Relaxed crystal structures

La3Ga5TaO14 (P321), relaxed in r2SCAN:
{"group": "P321", "cell": {"a": 8.239, "c": 5.237}, "sites": [["La", "3e", 0.4272, 0, 0], ["Ga", "2d", "1/3", "2/3", 0.4703], ["Ga", "3f", 0.7588, 0, 0.5], ["Ta", "1a", 0, 0, 0], ["O", "2d", "1/3", "2/3", 0.8172], ["O", "6g", 0.0765, 0.2197, 0.763], ["O", "6g", 0.1449, 0.6871, 0.3052]]}

Sc3Ga5TaO14 (P321), relaxed in r2SCAN:
{"group": "P321", "cell": {"a": 7.715, "c": 5.079}, "sites": [["Sc", "3e", 0.4252, 0, 0], ["Ga", "2d", "1/3", "2/3", 0.4612], ["Ga", "3f", 0.7547, 0, 0.5], ["Ta", "1a", 0, 0, 0], ["O", "2d", "1/3", "2/3", 0.8191], ["O", "6g", 0.055, 0.2262, 0.7539], ["O", "6g", 0.1154, 0.6466, 0.2777]]}

Sc3In5TaO14 (P321), relaxed in r2SCAN:
{"group": "P321", "cell": {"a": 7.981, "c": 5.456}, "sites": [["Sc", "3e", 0.4273, 0, 0], ["In", "2d", "1/3", "2/3", 0.4775], ["In", "3f", 0.7651, 0, 0.5], ["Ta", "1a", 0, 0, 0], ["O", "2d", "1/3", "2/3", 0.8506], ["O", "6g", 0.0255, 0.2086, 0.7701], ["O", "6g", 0.0931, 0.6164, 0.2723]]}

La3Al5TaO14 (C2), relaxed in r2SCAN:
{"group": "C2", "cell": {"a": 14.2, "b": 8.099, "c": 5.084, "beta": 91.21}, "sites": [["La", "2a", 0, 0, 0], ["La", "4c", 0.2125, 0.3686, 0.9889], ["Al", "2b", 0, 0.3312, 0.5], ["Al", "4c", 0.1271, 0.7024, 0.4988], ["Al", "4c", 0.1647, 0.0817, 0.4659], ["Ta", "2a", 0, 0.5919, 0], ["O", "4c", 0.0481, 0.764, 0.743], ["O", "4c", 0.0714, 0.435, 0.7366], ["O", "4c", 0.0733, 0.1976, 0.3172], ["O", "4c", 0.1143, 0.5633, 0.2282], ["O", "4c", 0.1538, 0.886, 0.3186], ["O", "4c", 0.1676, 0.0841, 0.8079], ["O", "4c", 0.2329, 0.6605, 0.6777]]}

La3In5TaO14 (P321), relaxed in r2SCAN:
{"group": "P321", "cell": {"a": 8.474, "c": 5.617}, "sites": [["La", "3e", 0.4301, 0, 0], ["In", "2d", "1/3", "2/3", 0.4758], ["In", "3f", 0.7743, 0, 0.5], ["Ta", "1a", 0, 0, 0], ["O", "2d", "1/3", "2/3", 0.8371], ["O", "6g", 0.0435, 0.2034, 0.7752], ["O", "6g", 0.1224, 0.6632, 0.2874]]}

Sc3In3Ga2TaO14 (P321), no spin, relaxed in r2SCAN:
{"group": "P321", "cell": {"a": 7.977, "c": 5.291}, "sites": [["Sc", "3e", 0.4199, 0, 0], ["Ga", "2d", "1/3", "2/3", 0.4434], ["In", "3f", 0.7547, 0, 0.5], ["Ta", "1a", 0, 0, 0], ["O", "2d", "1/3", "2/3", 0.7891], ["O", "6g", 0.0283, 0.2102, 0.7657], ["O", "6g", 0.1121, 0.6232, 0.267]]}

Sc3In5TaO14 (P321), relaxed in PBEsol:
{"group": "P321", "cell": {"a": 7.957, "c": 5.45}, "sites": [["Sc", "3e", 0.4277, 0, 0], ["In", "2d", "1/3", "2/3", 0.4809], ["In", "3f", 0.7655, 0, 0.5], ["Ta", "1a", 0, 0, 0], ["O", "2d", "1/3", "2/3", 0.8547], ["O", "6g", 0.0253, 0.2092, 0.7712], ["O", "6g", 0.0927, 0.6156, 0.2727]]}
